Relaxed structures from a DFT study of Ti on Hf's site next to a vacancy of O in HfO2 (P21/c); on the O site with 3 Hf at a mean 2.08 Å

They can include metastable forms, forms that only their symmetry keeps from distorting, and reference structures, such as a clean host or a free molecule. Many lattices were held, and may come from another functional. Learned potentials proposed many of the starting structures, and made any amorphous part.

A supercell with the defect (47 Hf, 95 O and 1 Ti atoms, charge -1, net moment 1 μB), relaxed in HSE06:
143
Lattice="-4.2489 10.3633 -5.2169 4.2489 10.3633 5.2169 11.0918 -5.1816 -5.2374" pbc="T T T"
Ti 7.802 5.48 -8.962
O 6.125 6.532 -7.926
O 6.606 3.8 -7.712
O 6.66 9.045 -7.729
O 8.518 6.118 -7.139
O 8.489 11.245 -7.055
O 8.481 0.87 -7.043
O 3.358 6.052 -7.037
Hf 5.112 4.97 -6.785
Hf 5.088 10.142 -6.76
Hf 7.308 7.538 -6.359
Hf 7.295 2.377 -6.331
Hf 2.19 7.55 -6.306
O 9.034 -1.728 -6.037
O 3.906 3.471 -6.021
O 9.011 3.481 -6.048
O -1.19 8.624 -6.041
O 3.904 8.646 -6.026
O 9.015 8.66 -6.027
O 10.85 1.262 -5.355
O 10.857 6.438 -5.364
O 10.855 11.611 -5.351
O 10.906 -3.919 -5.337
O 5.74 1.256 -5.348
O 0.628 6.435 -5.335
O 5.747 6.438 -5.338
O 0.627 11.622 -5.34
O 5.742 11.624 -5.348
O 6.22 3.927 -5.106
O 1.107 9.112 -5.108
O 6.216 9.11 -5.121
O 8.069 6.864 -4.475
O 8.052 1.718 -4.434
O 2.938 6.898 -4.421
O 2.939 12.078 -4.432
O 8.063 12.075 -4.437
Hf 9.764 2.813 -4.159
Hf 4.658 7.987 -4.151
Hf 9.764 7.979 -4.162
Hf 9.808 -2.404 -4.138
Hf 4.651 2.811 -4.15
Hf -0.482 8.019 -4.135
Hf -0.477 13.161 -4.142
Hf 4.652 13.174 -4.145
Hf 9.796 13.2 -4.146
Hf 6.886 0.214 -3.706
Hf 11.983 0.219 -3.714
Hf 1.751 5.401 -3.693
Hf 6.872 5.4 -3.709
Hf 11.994 5.391 -3.71
Hf 1.759 10.579 -3.699
Hf 6.884 10.584 -3.713
Hf 11.985 10.579 -3.711
Hf 6.877 15.768 -3.701
O -1.595 9.563 -3.461
O 8.599 -0.883 -3.422
O 3.466 4.299 -3.399
O 8.583 4.301 -3.417
O 3.478 9.491 -3.419
O 8.581 9.467 -3.415
O 3.467 14.67 -3.412
O 8.569 14.666 -3.426
O 5.313 1.334 -2.735
O 10.423 1.339 -2.744
O 0.193 6.53 -2.725
O 5.305 6.51 -2.728
O 10.427 6.508 -2.745
O 0.204 11.712 -2.738
O 5.313 11.696 -2.739
O 10.42 11.672 -2.747
O 5.299 16.882 -2.732
O 5.783 -1.335 -2.503
O 5.779 3.848 -2.497
O 10.895 3.847 -2.51
O 0.666 3.852 -2.497
O 0.678 9.038 -2.493
O 5.784 9.022 -2.507
O 10.9 9.02 -2.509
O 0.67 14.221 -2.483
O 5.775 14.211 -2.502
O 2.504 0.875 -1.812
O 7.621 0.875 -1.823
O 2.497 6.049 -1.806
O 7.627 6.069 -1.832
O 12.738 6.051 -1.825
O 2.509 11.241 -1.819
O 7.62 11.235 -1.825
O 2.491 16.413 -1.806
Hf -0.922 10.161 -1.57
Hf 4.213 -0.215 -1.527
Hf -0.894 4.959 -1.523
Hf 4.209 4.954 -1.524
Hf 9.337 4.966 -1.542
Hf 4.223 10.147 -1.539
Hf 9.338 10.142 -1.543
Hf -0.896 15.326 -1.521
Hf 4.212 15.333 -1.529
Hf 1.328 2.355 -1.069
Hf 6.44 2.373 -1.093
Hf 11.566 2.376 -1.092
Hf 1.318 7.563 -1.087
Hf 6.439 7.553 -1.09
Hf 11.571 7.551 -1.096
Hf 1.326 12.737 -1.085
Hf 6.45 12.743 -1.093
Hf 1.313 17.94 -1.073
O 3.033 3.436 -0.779
O 8.148 3.475 -0.806
O 13.256 3.479 -0.812
O 3.043 8.649 -0.806
O 8.152 8.647 -0.805
O 3.043 13.826 -0.8
O 4.875 6.435 -0.119
O 9.991 6.441 -0.129
O 4.879 11.62 -0.126
O 0.241 3.939 0.115
O 5.335 3.922 0.112
O 10.459 3.928 0.103
O 0.238 9.103 0.115
O 5.353 9.108 0.104
O 10.467 9.107 0.101
O 0.238 14.282 0.121
O 5.351 14.287 0.111
O 0.224 19.467 0.082
O 2.075 6.894 0.791
O 7.183 6.897 0.794
O 12.309 6.895 0.782
O 2.073 12.077 0.797
O 7.186 12.081 0.788
O 2.06 17.28 0.811
Hf 3.784 7.992 1.078
Hf 8.899 7.993 1.074
Hf 3.789 13.169 1.084
Hf 6 5.398 1.532
Hf 6.005 10.582 1.518
O 2.598 4.281 1.812
O 2.612 9.481 1.817
O 7.724 9.496 1.799
O 2.611 14.671 1.804
O 4.435 6.523 2.491
O 4.434 11.687 2.484
O 4.931 9.033 2.707
Hf 3.38 10.145 3.713
